Relaxed point defects in CuAlSiSe4 (I-4)

Each is one defect in a periodic cell, named by the atoms that it adds and removes. Nearby atoms may have rearranged, and its site needn't be the most stable one. Unless it was free, the lattice is the bulk crystal's, which may come from another functional.

Al in place of one Se atom (Al9Cu8Se31Si8, charge -1), loosely relaxed in r2SCAN:
56
Lattice="-11.2526 0 0 0 -11.2526 0 -5.6263 -5.6263 10.2815" pbc="T T T"
Cu -11.252 -5.664 0.027
Al -8.334 -8.507 0.114
Al -2.724 -8.465 0.05
Al -9.962 -10.044 1.227
Se -7.031 -1.417 1.328
Se -4.232 -9.801 1.382
Se -1.31 -7.138 1.427
Se -6.912 -7.001 1.367
Se -9.878 -4.152 1.369
Se -4.266 -4.177 1.386
Se -1.464 -1.481 1.366
Si -5.593 -8.39 2.575
Si -11.276 -2.787 2.563
Si -5.656 -2.788 2.562
Si -11.172 -8.558 2.687
Se -4.271 -12.651 3.755
Se -9.916 -12.594 3.753
Se -7.017 -9.781 3.75
Se -9.88 -6.998 3.839
Se -4.233 -7.028 3.822
Se -12.612 -4.169 3.805
Se -7.022 -4.167 3.782
Se -12.707 -9.785 3.937
Cu -8.48 -14.019 5.126
Cu -2.837 -14.039 5.133
Al -5.653 -11.24 5.126
Al -11.312 -11.232 5.187
Cu -8.452 -8.417 5.151
Cu -2.882 -8.409 5.244
Al -11.231 -5.595 5.175
Al -5.629 -5.594 5.151
Se -12.692 -12.642 6.546
Se -7.039 -12.637 6.504
Se -9.803 -9.901 6.526
Se -12.669 -6.965 6.512
Se -7.051 -6.976 6.511
Se -9.817 -4.214 6.538
Se -4.198 -4.23 6.518
Se -4.242 -9.91 6.551
Si -14.094 -11.281 7.749
Si -8.418 -11.273 7.724
Si -14.04 -5.602 7.721
Si -8.433 -5.605 7.722
Se -12.609 -15.46 8.818
Se -15.435 -7.109 8.762
Se -9.751 -12.67 8.944
Se -12.689 -9.87 8.907
Se -7.059 -9.888 8.941
Se -9.815 -7.016 8.901
Se -7.013 -15.572 8.972
Se -15.39 -12.663 8.991
Cu -11.256 -16.849 10.243
Cu -11.194 -11.237 10.235
Al -14.086 -8.432 10.241
Al -8.467 -8.472 10.271
Cu -16.861 -5.853 10.256

Al in place of one Se atom (Al9Cu8Se31Si8, charge -3), loosely relaxed in r2SCAN:
56
Lattice="-11.2526 0 0 0 -11.2526 0 -5.6263 -5.6263 10.2815" pbc="T T T"
Cu -5.837 -11.177 0.002
Al -8.367 -8.521 0.03
Al -2.85 -2.958 0.048
Al -2.714 -8.464 0.068
Cu -11.238 -5.641 0.055
Al -8.481 -2.518 0.076
Al -9.643 -10.311 1.176
Se -6.908 -7.027 1.307
Se -1.455 -1.498 1.339
Se -7.649 -11.986 1.408
Se -4.269 -9.788 1.36
Se -1.155 -7.281 1.415
Se -9.869 -4.071 1.362
Se -4.006 -4.419 1.477
Si -5.722 -2.854 2.232
Si -10.964 -8.801 2.59
Si -5.6 -8.375 2.578
Si -11.304 -2.794 2.593
Se -4.304 -12.712 3.691
Se -9.859 -7.045 3.787
Se -7.009 -4.244 3.756
Se -9.966 -12.683 3.878
Se -12.651 -9.846 3.865
Se -6.951 -9.729 3.856
Se -4.255 -7.03 3.853
Se -12.623 -4.166 3.859
Cu -2.85 -13.955 5.147
Al -5.554 -11.291 5.082
Al -11.211 -5.649 5.129
Cu -8.413 -2.865 5.119
Al -11.323 -11.234 5.22
Cu -14.079 -8.453 5.172
Cu -8.467 -8.385 5.188
Al -5.709 -5.606 5.168
Se -7.022 -12.638 6.466
Se -9.795 -9.907 6.546
Se -4.204 -9.892 6.528
Se -12.679 -6.981 6.477
Se -9.827 -4.275 6.528
Se -4.222 -4.225 6.475
Se -12.7 -12.565 6.626
Se -7.091 -7.007 6.601
Si -8.384 -11.29 7.713
Si -14.07 -5.591 7.665
Si -14.052 -11.151 7.832
Si -8.511 -5.655 7.793
Se -12.623 -15.403 8.669
Se -15.487 -7.088 8.678
Se -9.724 -12.681 8.931
Se -7.025 -9.892 8.908
Se -7.067 -15.586 8.971
Se -15.367 -12.585 8.984
Se -12.689 -9.737 9.077
Se -9.883 -7.03 9.061
Cu -5.638 -5.793 10.234
Cu -11.122 -11.185 10.275

Al in place of one Se atom (Al9Cu8Se31Si8, charge +2, atomic moments summing to 0.6 μB), loosely relaxed in r2SCAN:
56
Lattice="-11.2526 0 0 0 -11.2526 0 -5.6263 -5.6263 10.2815" pbc="T T T"
Al -2.787 -2.789 0.04
Cu -0.051 -5.683 0.086
Cu -10.729 -10.576 0.804
Se -7.191 -7.062 1.337
Se -4.33 -4.192 1.298
Se -7.018 -1.472 1.314
Se -4.279 -9.812 1.36
Se -1.446 -7.134 1.415
Se -9.855 -4.207 1.408
Se -1.304 -1.384 1.358
Al -8.777 -11.09 2.193
Si -11.338 -8.802 2.349
Si -5.683 -8.402 2.435
Si -11.279 -2.826 2.539
Si -5.617 -2.864 2.63
Se -9.993 -7.285 3.62
Se -7.114 -9.813 3.737
Se -4.357 -7.077 3.724
Se -4.268 -12.654 3.754
Se -12.582 -4.16 3.829
Se -7.037 -4.224 3.769
Se -9.889 -12.684 3.901
Se -12.753 -9.92 3.854
Al -5.706 -11.305 5.14
Cu -8.524 -8.377 5.147
Cu -2.876 -8.401 5.086
Al -11.232 -5.785 5.066
Cu -2.854 -2.813 5.137
Al -5.669 -5.651 5.16
Cu -8.375 -2.861 5.206
Al -11.317 -11.181 5.256
Se -4.389 -9.745 6.431
Se -9.787 -4.373 6.437
Se -7.032 -7.061 6.541
Se -12.77 -7.019 6.495
Se -4.259 -4.212 6.493
Se -12.831 -12.562 6.615
Se -7.071 -12.639 6.573
Se -9.843 -9.839 6.569
Si -8.461 -11.227 7.749
Si -14.297 -11.089 7.652
Si -14.089 -5.552 7.675
Si -8.386 -5.643 7.749
Se -12.537 -15.558 8.81
Se -12.831 -9.755 8.837
Se -15.436 -12.597 8.914
Se -9.862 -12.646 8.887
Se -9.79 -7.041 8.915
Se -7.045 -15.529 9.037
Se -7.067 -9.893 8.976
Se -15.491 -6.655 9.158
Al -13.212 -13.381 9.36
Cu -11.464 -11.305 10.162
Al -14.227 -8.393 10.238
Al -8.463 -14.054 10.264
Cu -11.193 -5.658 10.28

Al in place of one Se atom (Al9Cu8Se31Si8, charge -2, atomic moments summing to 0.4 μB), loosely relaxed in r2SCAN:
56
Lattice="-11.2526 0 0 0 -11.2526 0 -5.6263 -5.6263 10.2815" pbc="T T T"
Cu -5.858 -11.188 0.014
Cu -5.511 -5.572 0.019
Al -2.835 -2.927 0.047
Al -2.759 -8.452 0.072
Cu -11.247 -5.65 0.064
Al -8.45 -2.563 0.092
Al -9.591 -10.278 1.205
Se -6.957 -7.055 1.289
Se -7.659 -12.021 1.429
Se -4.289 -9.798 1.363
Se -1.201 -7.261 1.424
Se -9.863 -4.093 1.368
Se -1.417 -1.477 1.38
Se -4.024 -4.375 1.472
Si -5.728 -2.838 2.261
Si -11.045 -8.779 2.61
Si -5.629 -8.385 2.57
Si -11.268 -2.806 2.619
Se -4.309 -12.709 3.704
Se -7.004 -4.254 3.746
Se -9.852 -7.097 3.763
Se -4.268 -7.03 3.819
Se -9.941 -12.685 3.899
Se -12.671 -9.861 3.872
Se -6.978 -9.737 3.851
Se -12.608 -4.174 3.862
Cu -2.846 -13.963 5.142
Al -5.567 -11.281 5.093
Al -11.198 -5.675 5.119
Cu -8.372 -2.861 5.125
Al -11.315 -11.24 5.232
Cu -8.461 -8.393 5.21
Cu -2.845 -8.437 5.157
Al -5.699 -5.614 5.158
Se -7.023 -12.624 6.486
Se -4.218 -9.862 6.531
Se -12.673 -7.002 6.469
Se -9.782 -4.302 6.508
Se -4.211 -4.235 6.47
Se -12.715 -12.561 6.619
Se -9.808 -9.897 6.561
Se -7.067 -7.02 6.611
Si -14.032 -5.577 7.642
Si -8.395 -11.279 7.726
Si -14.063 -11.138 7.814
Si -8.481 -5.667 7.796
Se -12.573 -15.403 8.642
Se -15.442 -7.04 8.729
Se -9.749 -12.674 8.931
Se -7.025 -9.891 8.927
Se -7.065 -15.531 8.954
Se -15.39 -12.576 8.956
Se -12.686 -9.746 9.067
Se -9.869 -7.011 9.066
Al -13.989 -14.147 10.194
Cu -5.663 -5.826 10.178

Al in place of one Cu atom (Al9Cu7Se32Si8, charge +2), loosely relaxed in r2SCAN:
56
Lattice="-11.2526 0 0 0 -11.2526 0 -5.6263 -5.6263 10.2815" pbc="T T T"
Al -2.867 -8.393 0.061
Al -8.387 -2.862 0.064
Se -9.877 -9.8 1.355
Se -4.252 -9.822 1.378
Se -7.022 -7.068 1.373
Se -1.383 -7.052 1.377
Se -9.863 -4.205 1.387
Se -4.227 -4.182 1.374
Se -1.373 -1.455 1.36
Se -7 -1.429 1.376
Si -11.324 -8.419 2.639
Si -5.64 -8.445 2.586
Si -11.18 -2.834 2.638
Si -5.612 -2.806 2.585
Se -4.236 -12.66 3.764
Se -9.842 -12.642 3.777
Se -12.664 -9.852 3.783
Se -7.019 -9.836 3.77
Se -9.879 -7.074 3.78
Se -4.248 -7.048 3.754
Se -12.632 -4.178 3.774
Se -7.004 -4.198 3.755
Cu -2.815 -14.041 5.138
Al -5.626 -11.252 5.137
Cu -8.44 -8.464 5.147
Cu -2.837 -8.438 5.136
Al -11.255 -5.624 5.137
Al -5.627 -5.627 5.106
Cu -8.417 -2.806 5.125
Al -11.253 -11.253 5.168
Se -12.681 -12.623 6.526
Se -7.043 -12.633 6.512
Se -9.824 -9.883 6.525
Se -4.207 -9.872 6.511
Se -12.7 -6.993 6.506
Se -7.026 -7.027 6.5
Se -9.798 -4.253 6.495
Se -4.223 -4.223 6.493
Si -8.432 -11.264 7.708
Si -14.072 -11.24 7.709
Si -8.459 -5.693 7.652
Si -14.046 -5.553 7.652
Se -12.671 -15.486 8.899
Se -7.075 -15.491 8.92
Se -15.462 -12.628 8.903
Se -9.823 -12.649 8.904
Se -7.046 -9.868 8.901
Se -12.684 -9.847 8.903
Se -15.43 -7.006 8.922
Se -9.834 -7.009 8.901
Al -14.023 -14.013 10.212
Al -8.482 -8.488 10.213
Cu -11.254 -11.251 10.276
Cu -5.627 -11.249 10.279
Cu -11.256 -5.626 10.278
Al -5.626 -5.626 10.276

Al in place of one Cu atom (Al9Cu7Se32Si8, charge +1, atomic moments summing to 0.5 μB), loosely relaxed in r2SCAN:
56
Lattice="-11.2526 0 0 0 -11.2526 0 -5.6263 -5.6263 10.2815" pbc="T T T"
Al -2.868 -8.397 0.06
Al -8.5 -2.83 0.078
Al -0.076 -0.078 0.083
Se -9.878 -9.81 1.321
Se -4.248 -9.817 1.39
Se -7.029 -7.072 1.36
Se -1.379 -7.052 1.372
Se -9.888 -4.218 1.444
Se -4.249 -4.193 1.364
Se -7.017 -1.43 1.351
Se -1.503 -1.451 1.503
Si -11.285 -8.427 2.6
Si -5.643 -8.435 2.583
Si -5.632 -2.801 2.566
Si -11.223 -2.834 2.658
Se -9.792 -7.082 3.667
Se -9.861 -12.65 3.79
Se -4.255 -12.672 3.767
Se -12.634 -9.843 3.762
Se -7.014 -9.836 3.768
Se -4.254 -7.045 3.756
Se -12.619 -4.192 3.813
Se -6.998 -4.199 3.754
Cu -8.401 -14.053 5.127
Al -5.624 -11.247 5.139
Cu -8.445 -8.459 5.137
Cu -2.805 -8.42 5.111
Al -11.164 -5.665 5.064
Al -5.595 -5.594 5.129
Cu -2.826 -14.052 5.153
Al -11.245 -11.23 5.171
Se -12.547 -7.033 6.383
Se -12.689 -12.595 6.512
Se -7.039 -12.619 6.521
Se -9.831 -9.855 6.539
Se -4.198 -9.849 6.486
Se -7.021 -7.017 6.484
Se -9.776 -4.266 6.479
Se -4.187 -4.246 6.515
Si -13.961 -5.655 7.647
Si -14.079 -11.217 7.706
Si -8.429 -11.242 7.718
Si -8.449 -5.697 7.658
Se -12.599 -15.422 8.844
Se -7.078 -15.513 8.949
Se -15.449 -12.616 8.906
Se -9.823 -12.642 8.906
Se -12.741 -9.81 8.929
Se -7.039 -9.836 8.91
Se -9.829 -7.002 8.917
Se -15.605 -7.068 9.03
Al -13.992 -14.046 10.169
Al -8.482 -8.476 10.245
Cu -11.275 -16.847 10.262
Cu -11.283 -11.241 10.258
Cu -5.626 -11.237 10.28

Si in place of one Se atom (Al8Cu8Se31Si9, charge -2), relaxed in r2SCAN:
56
Lattice="-11.2526 0 0 0 -11.2526 0 -5.6263 -5.6263 10.2815" pbc="T T T"
Al -2.755 -8.408 0.025
Cu -11.125 -11.2 0.083
Al -8.544 -8.573 0.14
Se -4.253 -9.782 1.344
Se -6.978 -7.062 1.316
Se -9.889 -4.173 1.343
Se -1.377 -1.465 1.329
Se -1.395 -7.064 1.419
Se -4.245 -4.186 1.372
Se -7.042 -1.413 1.378
Si -9.731 -10.081 1.484
Si -11.096 -8.6 2.435
Si -5.633 -8.402 2.553
Si -11.278 -2.823 2.574
Si -5.639 -2.796 2.56
Se -9.918 -12.713 3.813
Se -4.257 -12.655 3.752
Se -12.651 -9.78 3.787
Se -7 -9.795 3.771
Se -9.893 -7.024 3.756
Se -4.263 -7.033 3.794
Se -12.651 -4.197 3.79
Se -7.015 -4.187 3.766
Cu -2.822 -14.032 5.146
Al -11.307 -11.213 5.096
Al -5.617 -11.212 5.126
Cu -8.454 -8.39 5.112
Cu -2.826 -8.434 5.145
Al -11.233 -5.641 5.114
Al -5.64 -5.613 5.146
Cu -8.45 -2.824 5.158
Se -12.68 -12.593 6.518
Se -7.041 -12.609 6.49
Se -9.809 -9.891 6.468
Se -4.209 -9.867 6.517
Se -12.689 -6.972 6.489
Se -7.065 -6.974 6.52
Se -9.847 -4.25 6.522
Se -4.2 -4.249 6.503
Si -8.444 -11.254 7.696
Si -14.085 -11.247 7.745
Si -14.045 -5.606 7.729
Si -8.449 -5.598 7.739
Se -12.682 -15.439 8.859
Se -9.797 -12.651 8.899
Se -7.07 -9.868 8.901
Se -12.686 -9.829 8.916
Se -15.454 -7.027 8.852
Se -9.826 -7.014 8.925
Se -7.042 -15.535 8.975
Se -15.403 -12.645 8.953
Cu -11.234 -11.245 10.249
Cu -11.301 -16.853 10.25
Cu -5.66 -11.308 10.276
Al -8.442 -8.453 10.277
Al -14.091 -8.408 10.264

Si in place of one Se atom (Al8Cu8Se31Si9, charge -1, atomic moments summing to 0.4 μB), loosely relaxed in r2SCAN:
56
Lattice="-11.2526 0 0 0 -11.2526 0 -5.6263 -5.6263 10.2815" pbc="T T T"
Al -2.761 -8.433 0.029
Cu -0.016 -5.664 0.005
Cu -11.195 -0.061 0.046
Al -8.426 -8.503 0.076
Si -9.94 -9.9 1.255
Se -4.235 -9.801 1.368
Se -1.387 -7.065 1.415
Se -6.97 -7.041 1.35
Se -9.875 -4.173 1.356
Se -4.255 -4.187 1.373
Se -1.412 -1.465 1.355
Se -7.022 -1.428 1.352
Si -11.183 -8.514 2.556
Si -5.616 -8.409 2.559
Si -11.263 -2.809 2.566
Si -5.641 -2.802 2.564
Se -9.902 -12.658 3.771
Se -4.263 -12.661 3.759
Se -12.66 -9.787 3.833
Se -7.009 -9.8 3.75
Se -9.88 -7.024 3.789
Se -4.255 -7.041 3.801
Se -12.618 -4.185 3.796
Se -7.012 -4.186 3.774
Cu -8.459 -14.053 5.134
Cu -2.824 -14.046 5.135
Al -11.291 -11.229 5.133
Al -5.64 -11.236 5.125
Cu -8.446 -8.42 5.129
Al -11.236 -5.627 5.147
Cu -2.837 -8.426 5.177
Al -5.631 -5.61 5.15
Se -12.683 -12.616 6.516
Se -7.043 -12.627 6.499
Se -9.813 -9.89 6.497
Se -4.223 -9.882 6.516
Se -12.677 -6.981 6.508
Se -7.057 -6.985 6.513
Se -9.826 -4.241 6.519
Se -4.199 -4.24 6.512
Si -14.083 -11.255 7.722
Si -8.433 -11.259 7.704
Si -14.05 -5.61 7.72
Si -8.44 -5.611 7.723
Se -15.44 -7.051 8.845
Se -12.652 -15.466 8.857
Se -9.784 -12.652 8.916
Se -15.402 -12.638 8.947
Se -12.691 -9.854 8.903
Se -7.065 -9.876 8.916
Se -9.814 -7.016 8.914
Se -7.042 -15.542 8.961
Cu -11.233 -11.246 10.247
Cu -11.264 -16.859 10.257
Al -8.449 -8.462 10.276
Al -14.077 -8.43 10.26

Si in place of one Cu atom (Al8Cu7Se32Si9, charge +3), loosely relaxed in r2SCAN:
56
Lattice="-11.2526 0 0 0 -11.2526 0 -5.6263 -5.6263 10.2815" pbc="T T T"
Cu -11.256 -5.625 0.009
Al -2.881 -8.382 0.103
Al -8.374 -2.874 0.108
Se -9.928 -9.866 1.319
Se -1.321 -1.393 1.334
Se -4.26 -9.837 1.38
Se -7.043 -7.081 1.372
Se -1.385 -7.05 1.394
Se -9.862 -4.211 1.403
Se -4.206 -4.166 1.373
Se -6.993 -1.414 1.378
Si -5.654 -8.457 2.585
Si -5.6 -2.794 2.584
Si -11.381 -8.437 2.674
Si -11.121 -2.818 2.678
Se -4.251 -7.05 3.727
Se -7.003 -4.192 3.733
Se -9.807 -12.614 3.805
Se -4.221 -12.643 3.753
Se -12.696 -9.882 3.808
Se -7.035 -9.854 3.757
Se -9.891 -7.111 3.775
Se -12.623 -4.138 3.774
Cu -2.815 -14.018 5.143
Al -5.627 -11.253 5.137
Cu -8.443 -8.485 5.144
Cu -2.862 -8.436 5.132
Al -11.255 -5.625 5.131
Al -5.628 -5.627 5.074
Cu -8.394 -2.807 5.129
Al -11.252 -11.252 5.198
Se -12.684 -12.619 6.55
Se -7.026 -12.644 6.528
Se -9.82 -9.883 6.549
Se -4.221 -9.859 6.523
Se -6.999 -7.058 6.475
Se -12.737 -6.982 6.499
Se -9.762 -4.267 6.494
Se -4.253 -4.194 6.469
Si -8.444 -5.748 7.617
Si -14.058 -5.499 7.614
Si -8.421 -11.271 7.714
Si -14.082 -11.229 7.714
Se -12.665 -15.485 8.883
Se -9.814 -12.668 8.904
Se -15.478 -12.622 8.901
Se -7.03 -9.872 8.902
Se -12.692 -9.826 8.904
Se -9.838 -7.009 8.886
Se -7.018 -15.533 8.952
Se -15.485 -6.965 8.951
Al -14.014 -14.004 10.169
Al -8.488 -8.493 10.175
Cu -11.251 -11.253 10.272
Cu -11.256 -5.626 10.266
Si -5.627 -5.631 10.268

Si in place of one Al atom (Al15Cu16Se64Si17, charge +1), relaxed in r2SCAN:
112
Lattice="0 -11.2526 -10.2815 -11.2526 0 -10.2815 11.2526 0 -10.2815" pbc="T T T"
Se -1.33 -9.869 -27.024
Cu -2.802 -8.435 -25.705
Se 1.379 -9.926 -24.387
Se -4.197 -9.87 -24.346
Se -1.418 -6.997 -24.333
Si -2.807 -11.198 -23.124
Si -2.814 -5.626 -23.13
Si 2.807 -5.632 -23.133
Se 4.148 -9.865 -21.964
Se -7.057 -9.874 -21.941
Se -1.421 -9.847 -21.924
Se -4.187 -7.016 -21.934
Se 1.428 -7.016 -21.927
Se -1.442 -4.235 -21.928
Cu 5.606 -11.249 -20.585
Al 8.439 -8.452 -20.573
Al -8.421 -8.441 -20.576
Al -2.812 -8.42 -20.55
Al 2.799 -8.439 -20.554
Cu 0.006 -5.611 -20.554
Se -9.848 -9.834 -19.203
Se -4.237 -9.809 -19.199
Se 1.386 -9.819 -19.188
Se 7.009 -9.823 -19.206
Se -7.016 -7.066 -19.193
Se -1.382 -7.057 -19.183
Se 4.245 -7.075 -19.201
Se -4.239 -4.188 -19.195
Se 1.387 -4.151 -19.166
Se -1.406 -1.423 -19.201
Si -11.2 -8.443 -18.009
Si -5.628 -8.439 -17.994
Si -0.001 -8.442 -17.987
Si 5.631 -8.444 -17.995
Si -0.051 -2.809 -18.004
Se -6.999 -9.84 -16.797
Se -1.374 -9.827 -16.789
Se 4.258 -9.823 -16.788
Se -9.874 -7.058 -16.78
Se -4.251 -7.058 -16.792
Se 1.378 -7.051 -16.799
Se 7.006 -7.055 -16.792
Se -7 -4.196 -16.794
Se -1.38 -4.196 -16.782
Se 4.25 -4.2 -16.793
Se -4.255 -1.416 -16.796
Se 1.331 -1.383 -16.737
Al -5.616 -11.246 -15.422
Cu -8.437 -8.453 -15.434
Cu -2.817 -8.446 -15.426
Cu 2.81 -8.44 -15.43
Al -5.628 -5.628 -15.432
Al 0.008 -5.639 -15.425
Al 5.627 -5.627 -15.411
Cu -2.826 -2.811 -15.44
Cu 2.802 -2.823 -15.424
Si -0.002 0 -15.424
Se 1.426 -9.878 -14.057
Se -7.058 -7.007 -14.054
Se -1.434 -6.994 -14.062
Se 4.192 -7 -14.054
Se -9.824 -4.255 -14.056
Se 1.414 -4.256 -14.05
Se 7.056 -4.252 -14.05
Se -4.202 -4.247 -14.052
Se 4.193 -1.382 -14.068
Se -1.385 -1.329 -14.109
Se -4.205 -9.877 -14.045
Se -7.051 -1.377 -14.047
Si 2.811 -11.251 -12.858
Si -2.808 -5.619 -12.851
Si 2.813 -5.625 -12.849
Si 2.808 -0.054 -12.841
Se -1.433 -9.864 -11.658
Se 1.444 -7.02 -11.651
Se -9.817 -1.39 -11.66
Se -4.149 -1.389 -11.687
Se 7.058 -1.381 -11.662
Se -4.175 -7.005 -11.645
Se -7.075 -4.248 -11.644
Se -1.428 -4.239 -11.644
Se 4.188 -4.239 -11.65
Se 1.421 -1.408 -11.645
Cu -5.627 -5.629 -10.287
Cu -0.006 -5.647 -10.274
Cu 5.626 -5.63 -10.287
Al -8.439 -2.802 -10.293
Al -2.8 -2.813 -10.274
Al 2.811 -2.833 -10.269
Al 8.42 -2.813 -10.295
Cu -5.606 -0.009 -10.304
Cu -0.001 -0.003 -10.277
Se -1.392 -7.099 -8.88
Se -4.249 -4.176 -8.923
Se 1.376 -4.195 -8.905
Se -7.013 -1.429 -8.923
Se -1.392 -1.434 -8.905
Se 4.232 -1.442 -8.915
Si -5.631 -2.807 -7.714
Si 0 -2.809 -7.707
Si 5.626 -2.813 -7.716
Se -1.376 -4.204 -6.519
Se -4.256 -1.431 -6.503
Se 1.375 -1.429 -6.506
Al -0.008 -5.614 -5.141
Cu -2.81 -2.82 -5.148
Cu 2.816 -2.813 -5.144
Al 0 -0.002 -5.141
Al 5.615 -0.008 -5.141
Se -1.43 -1.375 -3.777
Si -2.81 0 -2.576
Cu 0 -0.003 -0.016

Al in place of one Si atom (Al17Cu16Se64Si15, charge -1), relaxed in r2SCAN:
112
Lattice="0 -11.2526 -10.2815 -11.2526 0 -10.2815 11.2526 0 -10.2815" pbc="T T T"
Se -1.428 -9.89 -27.041
Al -0.06 -11.241 -25.697
Cu -2.809 -8.467 -25.69
Se -4.216 -9.89 -24.311
Se 1.425 -9.889 -24.345
Se -1.428 -6.989 -24.346
Si 2.804 -11.247 -23.138
Si -2.805 -5.629 -23.138
Se -7.043 -9.862 -21.97
Se -1.454 -9.874 -21.922
Se 4.181 -9.867 -21.927
Se -4.183 -7.009 -21.929
Se 1.453 -7.001 -21.923
Se -1.444 -4.237 -21.925
Cu -5.642 -11.244 -20.565
Cu 5.628 -11.247 -20.565
Al -8.451 -8.495 -20.565
Al -2.82 -8.441 -20.559
Al 2.817 -8.435 -20.56
Cu 0.002 -5.622 -20.564
Al -2.81 -2.806 -20.558
Se -9.801 -9.866 -19.225
Se -4.243 -9.812 -19.189
Se 1.385 -9.809 -19.194
Se 7.014 -9.787 -19.219
Se -7.017 -7.087 -19.218
Se -1.389 -7.066 -19.193
Se 4.239 -7.063 -19.19
Se -4.244 -4.18 -19.198
Se 1.385 -4.177 -19.191
Se -1.373 -1.433 -19.21
Si -5.636 -8.436 -17.994
Si -0.001 -8.437 -17.991
Si 5.634 -8.438 -17.994
Si -5.627 -2.811 -17.987
Si -0.001 -2.802 -17.987
Se -7.006 -9.808 -16.771
Se -1.371 -9.825 -16.789
Se 4.26 -9.826 -16.79
Se 1.371 -7.05 -16.788
Se 7.004 -7.067 -16.772
Se -9.827 -6.984 -16.756
Se -4.261 -7.05 -16.79
Se -7.008 -4.204 -16.803
Se -1.376 -4.197 -16.792
Se 4.258 -4.196 -16.785
Se -4.245 -1.418 -16.802
Se 1.348 -1.422 -16.763
Al -5.633 -11.246 -15.424
Cu -8.447 -8.41 -15.407
Cu -2.818 -8.437 -15.428
Cu 2.815 -8.442 -15.428
Al -11.195 -5.634 -15.414
Al -5.637 -5.624 -15.424
Al -0.004 -5.62 -15.421
Al 5.631 -5.63 -15.424
Cu -2.808 -2.798 -15.427
Cu 2.807 -2.81 -15.429
Al -5.618 0.001 -15.424
Se -4.203 -9.88 -14.056
Se 1.434 -9.89 -14.058
Se -1.438 -6.985 -14.06
Se 4.198 -6.995 -14.057
Se 1.428 -4.255 -14.054
Se 7.054 -4.254 -14.054
Se -4.206 -4.245 -14.073
Se -7.05 -1.377 -14.074
Se 4.195 -1.37 -14.056
Se -7.04 -6.984 -14.03
Se -9.828 -4.226 -14.01
Se -1.428 -1.396 -14.011
Si -2.83 -5.614 -12.856
Si -8.424 -0.007 -12.855
Si -2.811 -11.241 -12.844
Si -8.429 -5.606 -12.843
Si 2.809 -5.632 -12.844
Si -2.824 -0.014 -12.844
Se -4.211 -7.012 -11.688
Se -1.454 -4.222 -11.67
Se -9.8 -1.399 -11.669
Se -1.452 -9.863 -11.636
Se 1.45 -7.01 -11.636
Se -7.06 -4.231 -11.625
Se 4.183 -4.24 -11.645
Se -4.193 -1.39 -11.626
Se 1.443 -1.386 -11.644
Se 7.068 -1.383 -11.646
Cu 0.027 -11.243 -10.303
Al -2.804 -8.378 -10.282
Cu -5.613 -5.633 -10.283
Cu -0.033 -5.63 -10.304
Cu 5.623 -5.631 -10.283
Al -8.44 -2.801 -10.273
Al -2.815 -2.821 -10.274
Al 2.807 -2.817 -10.276
Cu -0.004 -0.003 -10.283
Se -1.454 -7.008 -8.941
Se -4.235 -4.194 -8.898
Se 1.368 -4.189 -8.93
Se -7.021 -1.428 -8.896
Se -1.389 -1.445 -8.91
Se 4.24 -1.442 -8.915
Al 0 -8.437 -7.709
Si -5.626 -2.81 -7.713
Si -0.001 -2.819 -7.706
Se -1.349 -4.201 -6.482
Se -4.257 -1.426 -6.502
Se 1.375 -1.425 -6.51
Cu -2.808 -2.815 -5.146
Cu 2.806 -2.827 -5.146
Al 0.002 -0.003 -5.14
Se -1.431 -1.366 -3.772
